Relaxed structures: Pm-3m RbMnF3(110) on P21/c As2Se3(010)

2 cells of RbMnF3(110) on 2 of As2Se3(010), with [001] along [100]; the film is strained by +2.8% and +1.8% in the plane and −1.3% along its normal. The learned potential PET-MAD placed the film on the substrate, for up to three pairs of terminations. DFT then relaxed up to 6 Å on each side of the interface, with the rest of the substrate held and the rest of the film rigid, and the same atoms of each slab alone.

The interface (40 As, 84 F, 28 Mn, 28 Rb and 60 Se atoms), relaxed in r2SCAN+rVV10:
240
Lattice="8.6126 0 0 -0.1093 12.1222 0 0 0 57.6" pbc="T T F"
Se 2.314 10.37 6.75
Se 6.62 10.37 6.75
Se 2.379 4.961 6.905
Se 6.686 4.961 6.905
As 3.853 12.05 7.599
As 8.16 12.05 7.599
As 3.94 3.297 7.741
As 8.246 3.297 7.741
Se 0.331 7.639 7.798
Se 4.638 7.639 7.798
Se 2.532 1.573 8.738
Se 6.838 1.573 8.738
As 1.745 9.346 8.833
As 6.052 9.346 8.833
As 1.745 6.024 8.952
As 6.051 6.024 8.952
Se 0.171 11.004 9.657
Se 4.478 11.004 9.657
Se 0.216 4.325 9.834
Se 4.523 4.325 9.834
Se 4.123 7.921 11.734
Se 8.43 7.921 11.734
Se 4.177 1.185 12.019
Se 8.484 1.185 12.019
As 2.615 6.195 12.581
As 6.922 6.195 12.581
As 2.608 2.859 12.8
As 6.914 2.859 12.8
Se 1.806 10.65 12.846
Se 6.112 10.65 12.846
Se 4.013 4.589 13.806
Se 8.32 4.589 13.806
As 0.4 8.92 13.853
As 4.707 8.92 13.853
As 0.517 0.134 14.071
As 4.823 0.134 14.071
Se 1.97 7.246 14.634
Se 6.276 7.246 14.634
Se 2.025 1.86 14.919
Se 6.331 1.86 14.919
Se 2.172 10.262 16.725
Se 6.478 10.262 16.725
Se 2.227 4.877 17.01
Se 6.534 4.877 17.01
As 3.68 11.988 17.572
As 7.987 11.988 17.572
As 3.797 3.203 17.791
As 8.103 3.203 17.791
Se 0.184 7.533 17.837
Se 4.49 7.533 17.837
Se 2.392 1.472 18.797
Se 6.698 1.472 18.797
As 1.589 9.264 18.844
As 5.895 9.264 18.844
As 1.582 5.927 19.062
As 5.888 5.927 19.062
Se 0.02 10.938 19.625
Se 4.326 10.938 19.625
Se 0.074 4.201 19.91
Se 4.38 4.201 19.91
Se 4.123 7.921 21.716
Se 8.43 7.921 21.716
Se 4.177 1.185 22.001
Se 8.484 1.185 22.001
As 2.615 6.195 22.563
As 6.922 6.195 22.563
As 2.608 2.859 22.782
As 6.914 2.859 22.782
Se 1.806 10.65 22.828
Se 6.112 10.65 22.828
Se 4.013 4.589 23.788
Se 8.32 4.589 23.788
As 0.4 8.92 23.835
As 4.707 8.92 23.835
As 0.517 0.134 24.053
As 4.823 0.134 24.053
Se 1.97 7.246 24.616
Se 6.276 7.246 24.616
Se 2.025 1.86 24.901
Se 6.331 1.86 24.901
Se 2.173 10.322 26.82
Se 6.478 10.321 26.818
Se 2.127 4.795 26.948
Se 6.435 4.793 26.952
Se 0.14 7.581 27.655
Se 4.446 7.582 27.654
As 3.649 12.026 27.738
As 7.953 12.024 27.738
As 3.697 3.174 27.847
As 8.005 3.171 27.848
Se 2.295 1.477 28.873
Se 6.6 1.476 28.873
As 1.493 5.998 28.91
As 5.799 5.999 28.91
As 1.531 9.179 28.852
As 5.836 9.18 28.852
Se 0.046 10.858 29.768
Se 4.352 10.859 29.768
Se 4.242 4.385 29.874
Se 8.548 4.384 29.874
F 0.294 7.708 31.088
F 4.601 7.709 31.088
F 0.261 1.515 31.282
F 4.567 1.517 31.282
Rb 2.414 0.256 32.328
Rb 6.72 0.25 32.328
Rb 2.416 6.315 32.337
Rb 6.723 6.32 32.336
Mn 0.279 3.101 32.408
Mn 4.58 3.104 32.41
Mn 0.192 9.184 32.38
Mn 4.5 9.185 32.38
F 2.354 9.325 32.425
F 6.66 9.324 32.425
F 2.416 3.285 32.49
F 6.721 3.287 32.489
F 0.261 4.768 33.674
F 4.567 4.771 33.676
F 0.189 10.774 33.69
F 4.495 10.776 33.691
F 0.213 7.764 33.902
F 4.518 7.764 33.903
F 0.282 1.734 33.996
F 4.59 1.735 33.998
Mn 0.293 0.098 35.272
F 2.446 0.066 35.286
Mn 4.599 0.097 35.271
F 6.753 0.064 35.287
Rb 2.427 3.145 35.301
Rb 6.733 3.146 35.302
Mn 0.243 6.16 35.27
F 2.394 6.159 35.277
Mn 4.549 6.158 35.268
F 6.702 6.161 35.279
Rb 2.362 9.215 35.293
Rb 6.669 9.214 35.292
F 0.284 1.609 36.737
F 4.591 1.609 36.737
F 0.257 4.64 36.737
F 4.563 4.64 36.737
F 0.23 7.67 36.737
F 4.536 7.67 36.737
F 0.202 10.701 36.737
F 4.509 10.701 36.737
Rb 2.451 0.094 38.203
Rb 6.757 0.094 38.203
Mn 0.271 3.124 38.203
F 2.424 3.124 38.203
Mn 4.577 3.124 38.203
F 6.73 3.124 38.203
Rb 2.396 6.155 38.203
Rb 6.703 6.155 38.203
Mn 0.216 9.185 38.203
F 2.369 9.185 38.203
Mn 4.522 9.185 38.203
F 6.675 9.185 38.203
F 0.284 1.609 39.668
F 4.591 1.609 39.668
F 0.257 4.64 39.668
F 4.563 4.64 39.668
F 0.23 7.67 39.668
F 4.536 7.67 39.668
F 0.202 10.701 39.668
F 4.509 10.701 39.668
Mn 0.298 0.094 41.134
F 2.451 0.094 41.134
Mn 4.604 0.094 41.134
F 6.757 0.094 41.134
Rb 2.424 3.124 41.134
Rb 6.73 3.124 41.134
Mn 0.243 6.155 41.134
F 2.396 6.155 41.134
Mn 4.55 6.155 41.134
F 6.703 6.155 41.134
Rb 2.369 9.185 41.134
Rb 6.675 9.185 41.134
F 0.284 1.609 42.6
F 4.591 1.609 42.6
F 0.257 4.64 42.6
F 4.563 4.64 42.6
F 0.23 7.67 42.6
F 4.536 7.67 42.6
F 0.202 10.701 42.6
F 4.509 10.701 42.6
Rb 2.451 0.094 44.065
Rb 6.757 0.094 44.065
Mn 0.271 3.124 44.065
F 2.424 3.124 44.065
Mn 4.577 3.124 44.065
F 6.73 3.124 44.065
Rb 2.396 6.155 44.065
Rb 6.703 6.155 44.065
Mn 0.216 9.185 44.065
F 2.369 9.185 44.065
Mn 4.522 9.185 44.065
F 6.675 9.185 44.065
F 0.284 1.609 45.531
F 4.591 1.609 45.531
F 0.257 4.64 45.531
F 4.563 4.64 45.531
F 0.23 7.67 45.531
F 4.536 7.67 45.531
F 0.202 10.701 45.531
F 4.509 10.701 45.531
Mn 0.296 0.078 46.922
F 2.449 0.052 46.933
Mn 4.602 0.076 46.923
F 6.759 0.051 46.934
Rb 2.425 3.137 46.874
Rb 6.731 3.135 46.871
Mn 0.241 6.139 46.922
F 2.394 6.113 46.933
Mn 4.548 6.138 46.923
F 6.704 6.112 46.934
Rb 2.37 9.198 46.874
Rb 6.676 9.196 46.871
F 0.283 1.606 48.213
F 4.589 1.604 48.208
F 0.229 7.667 48.213
F 4.534 7.665 48.208
F 0.259 4.732 48.48
F 4.564 4.731 48.477
F 0.204 10.793 48.48
F 4.509 10.792 48.477
Mn 0.275 3.109 49.57
Mn 4.584 3.102 49.571
F 2.425 3.33 49.622
F 6.724 3.332 49.619
Mn 0.22 9.17 49.57
Mn 4.529 9.163 49.571
F 2.37 9.391 49.622
F 6.669 9.393 49.619
Rb 2.427 0.341 49.966
Rb 6.742 0.326 49.972
Rb 2.372 6.402 49.966
Rb 6.687 6.387 49.972
F 4.59 1.854 50.938
F 4.535 7.915 50.938
F 0.273 1.881 50.952
F 0.218 7.942 50.952

The strained slab of Pm-3m RbMnF3(110) alone (84 F, 28 Mn and 28 Rb atoms), relaxed in r2SCAN+rVV10:
140
Lattice="8.6126 0 0 -0.1093 12.1222 0 0 0 33.6" pbc="T T F"
F 0.286 1.641 6.845
F 4.595 1.644 6.844
F 0.243 7.705 6.843
F 4.548 7.707 6.842
Rb 2.453 0.285 7.903
Rb 6.759 0.282 7.903
Rb 2.403 6.337 7.893
Rb 6.709 6.34 7.893
Mn 0.283 3.099 8.109
Mn 4.593 3.101 8.109
F 2.437 3.317 8.143
F 6.745 3.316 8.143
Mn 0.23 9.161 8.11
Mn 4.534 9.161 8.11
F 2.381 9.377 8.147
F 6.688 9.377 8.147
F 0.268 4.767 9.316
F 4.578 4.767 9.313
F 0.22 10.828 9.317
F 4.525 10.828 9.316
F 0.297 1.701 9.63
F 4.605 1.701 9.63
F 0.24 7.76 9.63
F 4.546 7.76 9.629
Mn 0.313 0.074 10.934
F 2.467 0.064 10.948
Mn 4.62 0.074 10.934
F 6.773 0.063 10.948
Mn 0.257 6.135 10.932
F 2.41 6.122 10.947
Mn 4.563 6.135 10.933
F 6.716 6.123 10.947
Rb 2.44 3.127 10.985
Rb 6.746 3.127 10.987
Rb 2.385 9.188 10.987
Rb 6.692 9.188 10.986
F 0.3 1.586 12.4
F 4.606 1.586 12.4
F 0.273 4.616 12.4
F 4.579 4.616 12.4
F 0.246 7.647 12.4
F 4.552 7.647 12.4
F 0.218 10.677 12.4
F 4.524 10.677 12.4
Rb 2.467 0.07 13.866
Rb 6.773 0.07 13.866
Mn 0.286 3.101 13.866
F 2.44 3.101 13.866
Mn 4.593 3.101 13.866
F 6.746 3.101 13.866
Rb 2.412 6.132 13.866
Rb 6.719 6.132 13.866
Mn 0.232 9.162 13.866
F 2.385 9.162 13.866
Mn 4.538 9.162 13.866
F 6.691 9.162 13.866
F 0.3 1.586 15.332
F 4.606 1.586 15.332
F 0.273 4.616 15.332
F 4.579 4.616 15.332
F 0.246 7.647 15.332
F 4.552 7.647 15.332
F 0.218 10.677 15.332
F 4.524 10.677 15.332
Mn 0.314 0.07 16.797
F 2.467 0.07 16.797
Mn 4.62 0.07 16.797
F 6.773 0.07 16.797
Rb 2.44 3.101 16.797
Rb 6.746 3.101 16.797
Mn 0.259 6.132 16.797
F 2.412 6.132 16.797
Mn 4.566 6.132 16.797
F 6.719 6.132 16.797
Rb 2.385 9.162 16.797
Rb 6.691 9.162 16.797
F 0.3 1.586 18.263
F 4.606 1.586 18.263
F 0.273 4.616 18.263
F 4.579 4.616 18.263
F 0.246 7.647 18.263
F 4.552 7.647 18.263
F 0.218 10.677 18.263
F 4.524 10.677 18.263
Rb 2.467 0.07 19.729
Rb 6.773 0.07 19.729
Mn 0.286 3.101 19.729
F 2.44 3.101 19.729
Mn 4.593 3.101 19.729
F 6.746 3.101 19.729
Rb 2.412 6.132 19.729
Rb 6.719 6.132 19.729
Mn 0.232 9.162 19.729
F 2.385 9.162 19.729
Mn 4.538 9.162 19.729
F 6.691 9.162 19.729
F 0.3 1.586 21.194
F 4.606 1.586 21.194
F 0.273 4.616 21.194
F 4.579 4.616 21.194
F 0.246 7.647 21.194
F 4.552 7.647 21.194
F 0.218 10.677 21.194
F 4.524 10.677 21.194
Rb 2.441 3.114 22.537
Rb 6.747 3.112 22.535
Rb 2.386 9.175 22.537
Rb 6.692 9.173 22.535
F 2.465 0.028 22.596
F 6.775 0.027 22.597
Mn 0.312 0.055 22.585
Mn 4.618 0.053 22.586
Mn 0.257 6.116 22.585
F 2.41 6.09 22.596
Mn 4.564 6.114 22.586
F 6.72 6.088 22.597
F 0.299 1.582 23.876
F 4.605 1.581 23.871
F 0.244 7.643 23.876
F 4.55 7.642 23.871
F 0.275 4.709 24.143
F 4.58 4.707 24.141
F 0.22 10.77 24.143
F 4.525 10.768 24.141
Mn 0.291 3.086 25.233
Mn 4.6 3.079 25.234
Mn 0.236 9.147 25.233
Mn 4.545 9.14 25.234
F 2.441 3.307 25.285
F 6.74 3.309 25.282
F 2.386 9.368 25.285
F 6.685 9.37 25.282
Rb 2.442 0.318 25.629
Rb 6.758 0.303 25.635
Rb 2.388 6.379 25.629
Rb 6.703 6.364 25.635
F 4.606 1.831 26.602
F 0.288 1.858 26.615
F 0.234 7.919 26.615
F 4.551 7.892 26.602
